Relaxed structures: P63/mmc PdTe(0001) on P63/mmc LaSeF(0001)

2 cells of PdTe(0001) on 2 of LaSeF(0001), with [11-20] along [2-1-10]; the film is strained by +0.9% and +0.9% in the plane and −0.8% along its normal. The learned potential PET-MAD placed the film on the substrate, for up to three pairs of terminations. DFT then relaxed up to 6 Å on each side of the interface, with the rest of the substrate held and the rest of the film rigid, and the same atoms of each slab alone.

The interface (10 F, 10 La, 10 Pd, 10 Se and 10 Te atoms), relaxed in r2SCAN+rVV10:
50
Lattice="-2.1027 3.642 0 -6.308 -3.642 0 0 0 48" pbc="T T F"
Se -6.18 -3.568 7.102
F -2.372 -1.369 8.388
La -2.009 1.266 8.688
F -6.209 -1.161 9.026
La -6.407 1.154 9.131
Se -4.14 0.04 10.963
Se -0.072 -0.041 10.998
F -4.205 -2.428 13.03
La -6.308 -1.214 13.03
La -2.103 -1.214 13.03
F -2.103 1.214 13.03
Se -4.205 0 15.079
Se 0 0 15.079
La -4.205 -2.428 17.127
F -6.308 -1.214 17.127
F -2.103 -1.214 17.127
La -2.103 1.214 17.127
Se -4.205 0 19.175
Se 0 0 19.175
F -4.205 -2.428 21.224
La -6.308 -1.214 21.224
La -2.103 -1.214 21.224
F -2.103 1.214 21.224
Se -6.301 -3.634 23.296
Se -4.221 -0.005 23.263
La -4.189 -2.415 25.276
La -2.153 1.197 25.325
F -2.053 -1.175 25.418
F -6.409 -1.268 25.512
Se -4.26 -0.026 27.277
Pd -4.257 -2.455 28.265
Pd -2.256 1.125 28.255
Te -6.499 -1.32 29.263
Te -1.965 -1.125 29.907
Pd -4.046 -2.317 31.114
Pd -1.961 1.308 31.154
Te -6.134 -3.526 32.502
Te -4.095 0.084 32.564
Pd -4.029 -2.306 33.948
Pd -1.927 1.336 33.948
Te -6.132 -1.092 35.364
Te -1.926 -1.092 35.364
Pd -4.02 -2.301 36.772
Pd -1.917 1.341 36.772
Te -6.129 -3.521 38.221
Te -4.027 0.121 38.221
Pd -4.024 -2.309 39.63
Pd -1.921 1.333 39.63
Te -6.126 -1.095 40.877
Te -1.92 -1.095 40.877

The strained slab of P63/mmc PdTe(0001) alone (10 Pd and 10 Te atoms), relaxed in r2SCAN+rVV10:
20
Lattice="-2.1027 3.642 0 -6.308 -3.642 0 0 0 25.6" pbc="T T F"
Pd -4.731 -2.025 6.597
Pd -2.628 1.623 6.599
Te -6.796 -0.842 7.51
Te -2.595 -0.838 7.506
Pd -4.131 -2.357 9.268
Pd -2.029 1.283 9.269
Te -6.245 -3.549 10.628
Te -4.143 0.093 10.627
Pd -4.103 -2.336 12.044
Pd -2 1.306 12.044
Te -6.205 -1.122 13.46
Te -2 -1.122 13.46
Pd -4.093 -2.332 14.868
Pd -1.991 1.31 14.868
Te -6.203 -3.551 16.317
Te -4.1 0.091 16.317
Pd -4.097 -2.34 17.726
Pd -1.995 1.302 17.726
Te -6.199 -1.125 18.974
Te -1.994 -1.125 18.974

The interface (10 F, 10 La, 10 Pd, 10 Se and 10 Te atoms), relaxed in r2SCAN+rVV10:
50
Lattice="-2.1027 3.642 0 -6.308 -3.642 0 0 0 48" pbc="T T F"
F -5.739 -0.89 6.517
La -6.52 1.086 7.626
Se -4.24 -0.021 9.224
Se -0.001 0 9.301
La -6.312 -1.221 11.316
F -6.278 1.228 11.333
F -2.119 1.2 11.297
La -4.191 2.431 11.295
Se -4.205 0 13.364
Se 0 0 13.364
La -4.205 -2.428 15.412
F -6.308 -1.214 15.412
F -2.103 -1.214 15.412
La -2.103 1.214 15.412
Se -4.205 0 17.461
Se 0 0 17.461
F -4.205 -2.428 19.509
La -6.308 -1.214 19.509
La -2.103 -1.214 19.509
F -2.103 1.214 19.509
Se -4.205 0 21.557
Se 0 0 21.557
La -4.179 -2.411 23.635
F -2.124 -1.225 23.578
La -2.116 1.208 23.564
F -6.265 -1.188 23.678
Se -0.086 -0.047 25.536
Se -4.109 0.059 25.819
La -6.327 -1.221 27.184
F -4.482 -2.583 27.848
Pd -3.642 0.338 28.439
Pd -5.994 -3.455 29.264
Te -1.782 -1.016 29.726
Te -5.437 -0.698 30.441
Pd -3.291 0.542 31.556
Pd -5.291 -3.041 31.759
Te -1.19 1.756 32.918
Te -3.183 -1.821 33.179
Pd -5.316 -3.052 34.491
Pd -3.213 0.59 34.491
Te -5.316 -0.624 35.907
Te -1.111 -0.624 35.907
Pd -5.325 -3.057 37.315
Pd -3.222 0.585 37.315
Te -3.214 -1.841 38.764
Te -1.111 1.801 38.764
Pd -5.316 -3.058 40.173
Pd -3.213 0.584 40.173
Te -5.317 -0.63 41.42
Te -1.111 -0.63 41.42

The interface (10 F, 10 La, 10 Pd, 10 Se and 10 Te atoms), relaxed in r2SCAN+rVV10:
50
Lattice="-2.1027 3.642 0 -6.308 -3.642 0 0 0 50.4" pbc="T T F"
F -5.739 -0.89 7.241
La -6.52 1.086 8.35
Se -4.24 -0.021 9.947
Se -0.001 0 10.025
La -6.312 -1.221 12.04
F -2.119 1.2 12.02
La -4.191 2.431 12.018
F -6.278 1.228 12.057
Se -4.205 0 14.088
Se 0 0 14.088
La -4.205 -2.428 16.136
F -6.308 -1.214 16.136
F -2.103 -1.214 16.136
La -2.103 1.214 16.136
Se -4.205 0 18.184
Se 0 0 18.184
F -4.205 -2.428 20.233
La -6.308 -1.214 20.233
La -2.103 -1.214 20.233
F -2.103 1.214 20.233
Se -4.205 0 22.281
Se 0 0 22.281
La -4.187 -2.418 24.329
F -6.327 -1.225 24.348
F -2.077 -1.199 24.33
La -2.106 1.212 24.345
Se -4.18 0.014 26.34
Se -6.294 -3.634 26.439
La -6.1 -1.094 28.055
F -6.558 1.069 28.9
Te -2.314 3.518 30.821
Te -4.264 -0.035 30.85
Pd -6.421 -1.28 31.985
Pd -4.344 2.347 32.103
Te -4.336 -2.504 33.409
Te -2.202 1.156 33.498
Pd -6.375 -1.254 34.879
Pd -4.286 2.381 34.924
Te -4.288 -0.048 36.311
Te -2.185 3.594 36.311
Pd -6.39 -1.262 37.726
Pd -4.288 2.38 37.726
Te -6.39 1.166 39.143
Te -2.185 1.166 39.143
Pd -6.39 -1.264 40.489
Pd -4.287 2.378 40.489
Te -4.271 -0.048 42.199
Te -2.169 3.594 42.199
Pd -6.371 -1.261 43.176
Pd -4.268 2.381 43.176

The strained slab of P63/mmc PdTe(0001) alone (10 Pd and 10 Te atoms), relaxed in r2SCAN+rVV10:
20
Lattice="-2.1027 3.642 0 -6.308 -3.642 0 0 0 25.6" pbc="T T F"
Te -4.339 -0.066 6.637
Te -0.133 -0.066 6.636
Pd -6.432 -1.276 7.865
Pd -2.227 -1.275 7.864
Te -4.327 -2.486 9.255
Te -2.224 1.156 9.254
Pd -6.408 -1.258 10.712
Pd -2.204 -1.258 10.712
Te -4.307 -0.044 12.118
Te -0.102 -0.044 12.118
Pd -6.41 -1.258 13.533
Pd -2.204 -1.258 13.533
Te -4.307 -2.473 14.95
Te -2.204 1.169 14.95
Pd -6.409 -1.261 16.296
Pd -2.204 -1.261 16.296
Te -4.291 -0.044 18.006
Te -0.085 -0.044 18.006
Pd -6.39 -1.257 18.983
Pd -2.185 -1.257 18.983
